Relaxed structures: Fm-3m Xe(111) on P21/c As2S3(010)

6 cells of Xe(111) on 2 of As2S3(010), with [10-1] along [100]; the film is strained by +2.1% and −1.7% in the plane and +0.0% along its normal. The learned potential PET-MAD placed the film on the substrate, for up to three pairs of terminations. DFT then relaxed up to 6 Å on each side of the interface, with the rest of the substrate held and the rest of the film rigid, and the same atoms of each slab alone.

The interface (As32S48Xe36), relaxed in r2SCAN+rVV10:
116
Lattice="4.2578 0 0 -0.1768 22.9432 0 0 0 51.84" pbc="T T F"
S 0.108 9.723 6.647
S 0.019 21.195 6.647
S 0.158 4.653 6.742
S 0.07 16.124 6.742
As 1.598 11.314 7.323
As 1.51 22.785 7.323
As 1.663 3.079 7.424
As 1.574 14.551 7.424
S 2.47 7.175 7.647
S 2.381 18.647 7.647
S 0.378 1.438 8.369
S 0.289 12.909 8.369
As 3.75 8.818 8.625
As 3.661 20.289 8.625
As 3.77 5.612 8.684
As 3.682 17.084 8.684
S 2.23 10.385 9.272
S 2.141 21.856 9.272
S 2.284 4.006 9.397
S 2.195 15.477 9.397
S 2.025 7.484 11.454
S 1.936 18.955 11.454
S 2.08 1.14 11.634
S 1.991 12.611 11.634
As 0.55 5.888 12.184
As 0.462 17.359 12.184
As 0.57 2.692 12.308
As 0.482 14.164 12.308
S 3.926 10.07 12.452
S 3.838 21.542 12.452
S 1.842 4.334 13.287
S 1.753 15.806 13.287
As 2.655 8.428 13.431
As 2.566 19.9 13.431
As 2.724 0.152 13.555
As 2.635 11.623 13.555
S 4.164 6.875 14.105
S 4.076 18.347 14.105
S 4.198 1.748 14.285
S 4.109 13.22 14.285
S -0.028 9.724 16.259
S -0.117 21.195 16.259
S 0.005 4.596 16.439
S -0.084 16.068 16.439
As 1.446 11.32 16.989
As 1.357 22.791 16.989
As 1.515 3.043 17.113
As 1.426 14.515 17.113
S 2.328 7.137 17.256
S 2.239 18.609 17.256
S 0.243 1.401 18.092
S 0.155 12.873 18.092
As 3.599 8.779 18.235
As 3.511 20.251 18.235
As 3.619 5.584 18.359
As 3.531 17.056 18.359
S 2.09 10.332 18.91
S 2.001 21.804 18.91
S 2.145 3.988 19.09
S 2.057 15.46 19.09
S 1.862 7.493 21.185
S 1.778 18.992 21.152
S 1.918 1.099 21.313
S 1.827 12.55 21.284
As 0.317 17.355 21.806
As 0.392 5.883 21.9
As 0.329 14.147 21.866
As 0.413 2.672 21.958
S 3.781 10.064 22.216
S 3.698 21.516 22.214
S 1.615 15.786 22.843
S 1.681 4.316 22.955
As 2.425 19.859 23.149
As 2.499 8.421 23.158
As 2.571 0.168 23.264
As 2.49 11.679 23.259
S 3.99 6.836 23.843
S 3.914 18.25 23.773
S 4.042 1.767 23.943
S 3.961 13.3 23.875
Xe 1.839 15.809 26.972
Xe 4.044 4.363 27.115
Xe 1.973 0.574 27.237
Xe 1.896 8.141 27.159
Xe 3.937 19.758 27.258
Xe 3.977 11.891 27.354
Xe 4.025 17.145 30.735
Xe 4.121 1.86 30.813
Xe 1.96 5.666 30.781
Xe 4.059 9.477 30.841
Xe 1.898 13.333 30.823
Xe 1.852 20.982 30.837
Xe 1.999 3.191 34.354
Xe 4.099 7.015 34.354
Xe 1.94 10.839 34.354
Xe 4.04 14.663 34.354
Xe 1.881 18.487 34.354
Xe 3.981 22.311 34.354
Xe 2.019 0.642 37.889
Xe 4.118 4.466 37.889
Xe 1.96 8.29 37.889
Xe 4.059 12.114 37.889
Xe 1.901 15.938 37.889
Xe 4 19.761 37.889
Xe 4.14 1.979 41.496
Xe 1.982 5.803 41.496
Xe 4.081 9.627 41.496
Xe 1.923 13.451 41.496
Xe 4.022 17.275 41.496
Xe 1.864 21.099 41.496
Xe 1.997 3.26 45.104
Xe 4.097 7.084 45.104
Xe 1.938 10.908 45.104
Xe 4.038 14.732 45.104
Xe 1.88 18.556 45.104
Xe 3.979 22.38 45.104

The strained slab of Fm-3m Xe(111) alone (Xe36), relaxed in r2SCAN+rVV10:
36
Lattice="4.2578 0 0 -0.1768 22.9432 0 0 0 32" pbc="T T F"
Xe 1.994 0.497 7.042
Xe 4.086 4.32 7.037
Xe 1.879 15.805 7.012
Xe 1.958 8.145 7.066
Xe 4.05 11.964 7.057
Xe 3.994 19.632 7.069
Xe 4.152 1.856 10.633
Xe 1.975 5.662 10.643
Xe 1.893 13.315 10.637
Xe 4.007 17.148 10.631
Xe 4.077 9.484 10.656
Xe 1.867 20.984 10.654
Xe 2.01 3.214 14.239
Xe 4.109 7.038 14.239
Xe 1.951 10.862 14.239
Xe 4.05 14.686 14.239
Xe 1.892 18.509 14.239
Xe 3.991 22.333 14.239
Xe 2.03 0.665 17.774
Xe 4.129 4.489 17.774
Xe 1.971 8.312 17.774
Xe 4.07 12.136 17.774
Xe 1.912 15.96 17.774
Xe 4.011 19.784 17.774
Xe 4.151 2.002 21.381
Xe 1.992 5.826 21.381
Xe 4.092 9.65 21.381
Xe 1.933 13.474 21.381
Xe 4.033 17.297 21.381
Xe 1.874 21.121 21.381
Xe 2.008 3.283 24.988
Xe 4.107 7.107 24.988
Xe 1.949 10.931 24.988
Xe 4.048 14.755 24.988
Xe 1.89 18.578 24.988
Xe 3.99 22.402 24.988
